Relaxed crystal structures

Si3BN5 (P63/mmc), relaxed in r2SCAN:
{"group": "P6_3/mmc", "cell": {"a": 2.771, "c": 26.333}, "sites": [["Si", "2a", 0, 0, 0], ["Si", "4f", "1/3", "2/3", 0.1036], ["B", "2b", 0, 0, 0.25], ["N", "2c", "1/3", "2/3", 0.25], ["N", "4e", 0, 0, 0.1246], ["N", "4f", "1/3", "2/3", 0.0374]]}

Si3BN5 (P-6), relaxed in r2SCAN:
{"group": "P-6", "cell": {"a": 10.122, "c": 2.932}, "sites": [["Si", "3j", 0.3047, 0.1333, 0], ["Si", "3k", 0.1281, 0.8387, 0.5], ["Si", "3k", 0.4305, 0.8771, 0.5], ["B", "3j", 0.5819, 0.1649, 0], ["N", "3k", 0.2535, 0.0304, 0.5], ["N", "3j", 0.0234, 0.7932, 0], ["N", "3j", 0.5025, 0.2525, 0], ["N", "3j", 0.489, 0.9928, 0], ["N", "3k", 0.2361, 0.7512, 0.5]]}

Si3BN5 (P3), relaxed in r2SCAN:
{"group": "P3", "cell": {"a": 7.695, "c": 5.362}, "sites": [["Si", "3d", 0.084, 0.5071, 0.656], ["Si", "3d", 0.5037, 0.0856, 0.1571], ["Si", "3d", 0.1811, 0.2512, 0.9659], ["B", "3d", 0.3331, 0.2182, 0.4661], ["N", "3d", 0.3832, 0.0616, 0.441], ["N", "3d", 0.6083, 0.6698, 0.9392], ["N", "3d", 0.3283, 0.318, 0.6962], ["N", "3d", 0.3334, 0.3188, 0.2249], ["N", "1b", "1/3", "2/3", 0.5789], ["N", "1c", "2/3", "1/3", 0.0814], ["N", "1a", 0, 0, 0.9703]]}

Si3BN5 (P-3), relaxed in r2SCAN:
{"group": "P-3", "cell": {"a": 7.595, "c": 11.109}, "sites": [["B", "6g", 0.3096, 0.1176, 0.0614], ["Si", "6g", 0.2339, 0.4056, 0.1729], ["Si", "6g", 0.4055, 0.1789, 0.3021], ["Si", "6g", 0.228, 0.4057, 0.4356], ["N", "6g", 0.287, 0.2949, 0.0522], ["N", "6g", 0.3193, 0.0296, 0.1751], ["N", "6g", 0.3061, 0.3402, 0.3055], ["N", "6g", 0.3302, 0.0346, 0.4334], ["N", "2d", "1/3", "2/3", 0.1568], ["N", "2d", "1/3", "2/3", 0.7048], ["N", "2d", "1/3", "2/3", 0.436]]}

Si3BN5 (P-6), relaxed in r2SCAN:
{"group": "P-6", "cell": {"a": 7.549, "c": 5.59}, "sites": [["B", "3j", 0.1855, 0.3166, 0], ["Si", "6l", 0.405, 0.1725, 0.2447], ["Si", "3k", 0.2264, 0.4028, 0.5], ["N", "3j", 0.3193, 0.0115, 0], ["N", "6l", 0.2805, 0.3143, 0.2333], ["N", "3k", 0.342, 0.0324, 0.5], ["N", "2i", "2/3", "1/3", 0.2406], ["N", "1d", "1/3", "2/3", 0.5]]}

Si3BN5 (R-3), relaxed in r2SCAN:
{"group": "R-3", "cell": {"a": 7.531, "c": 32.994}, "sites": [["B", "18f", 0.6683, 0.8779, 0.0188], ["N", "18f", 0.6878, 0.6956, 0.0174], ["Si", "18f", 0.9262, 0.4168, 0.0557], ["N", "18f", 0.6289, 0.9448, 0.057], ["Si", "18f", 0.1592, 0.2639, 0.0993], ["N", "18f", -0.0116, 0.3531, 0.1016], ["Si", "18f", 0.9279, 0.4371, 0.1451], ["N", "18f", 0.2994, 0.338, 0.1439], ["N", "6c", 0, 0, 0.7163], ["N", "6c", 0, 0, 0.0946], ["N", "6c", 0, 0, 0.8125]]}

Si3BN5 (P-62c), relaxed in r2SCAN:
{"group": "P-62c", "cell": {"a": 7.538, "c": 11.07}, "sites": [["B", "6g", 0.5287, 0, 0], ["N", "6g", 0.3353, 0, 0], ["Si", "12i", 0.9021, 0.1638, 0.119], ["N", "12i", 0.6357, 0.0224, 0.1156], ["N", "4e", 0, 0, 0.1191], ["Si", "6h", 0.4915, 0.9322, 0.25], ["N", "6h", 0.9744, 0.3005, 0.25], ["N", "2c", "1/3", "2/3", 0.25]]}

Si3BN5 (R-3), relaxed in r2SCAN:
{"group": "R-3", "cell": {"a": 7.574, "c": 32.55}, "sites": [["Si", "18f", 0.5973, 0.8377, 0.0193], ["N", "18f", 0.7144, 0.6929, 0.0253], ["B", "18f", 0.8019, 0.6739, 0.0638], ["N", "18f", 0.9884, 0.6602, 0.0606], ["Si", "18f", 0.4265, 0.4999, 0.1011], ["N", "18f", 0.6892, 0.659, 0.1026], ["Si", "18f", 0.0655, 0.25, 0.1463], ["N", "18f", 0.0274, 0.6691, 0.1448], ["N", "6c", 0, 0, 0.3483], ["N", "6c", 0, 0, 0.4316], ["N", "6c", 0, 0, 0.1491]]}

Si3N4 (R-3), relaxed in r2SCAN:
{"group": "R-3", "cell": {"a": 7.738, "c": 16.734}, "sites": [["Si", "18f", 0.5873, 0.8251, 0.0356], ["N", "18f", 0.6814, 0.6633, 0.047], ["Si", "18f", 0.9189, 0.4119, 0.1318], ["N", "18f", 0.6394, 0.9692, 0.1209], ["N", "6c", 0, 0, 0.3631], ["N", "6c", 0, 0, 0.8086]]}

Si3BN5 (P3), relaxed in r2SCAN:
{"group": "P3", "cell": {"a": 7.578, "c": 10.988}, "sites": [["Si", "3d", 0.5979, 0.8293, 0.941], ["N", "3d", 0.7182, 0.6862, 0.9293], ["N", "1b", "1/3", "2/3", 0.9448], ["Si", "3d", 0.403, 0.1705, 0.0618], ["N", "3d", 0.2866, 0.3172, 0.0733], ["N", "1c", "2/3", "1/3", 0.0548], ["B", "3d", 0.1985, 0.3411, 0.1853], ["N", "3d", -0.0001, 0.331, 0.1847], ["Si", "3d", 0.5741, 0.5024, 0.3093], ["N", "3d", 0.3093, 0.3756, 0.3004], ["N", "1c", "2/3", "1/3", 0.3071], ["Si", "3d", 0.1545, 0.2585, 0.4243], ["N", "3d", 0.6621, 0.6418, 0.4421], ["N", "1a", 0, 0, 0.402], ["Si", "3d", 0.412, 0.1694, 0.5716], ["N", "3d", 0.2922, 0.3102, 0.5567], ["N", "1c", "2/3", "1/3", 0.5842], ["Si", "3d", 0.5963, 0.8326, 0.6845], ["N", "3d", 0.7118, 0.6858, 0.7005], ["N", "1b", "1/3", "2/3", 0.6783], ["B", "3d", 0.8143, 0.6849, 0.8142], ["N", "3d", 0.6791, 0.9896, 0.8135]]}

Si3BN5 (R-3), relaxed in r2SCAN+rVV10:
{"group": "R-3", "cell": {"a": 7.532, "c": 33.059}, "sites": [["Si", "18f", 0.4026, 0.1683, 0.02], ["N", "18f", 0.2838, 0.3129, 0.0242], ["B", "18f", 0.1957, 0.3352, 0.0617], ["N", "18f", 0.0007, 0.3335, 0.0609], ["Si", "18f", 0.5694, 0.4987, 0.1016], ["N", "18f", 0.3038, 0.3619, 0.0999], ["Si", "18f", 0.1553, 0.2625, 0.143], ["N", "18f", 0.6381, 0.6319, 0.1465], ["N", "6c", 0, 0, 0.6835], ["N", "6c", 0, 0, 0.7674], ["N", "6c", 0, 0, 0.1388]]}
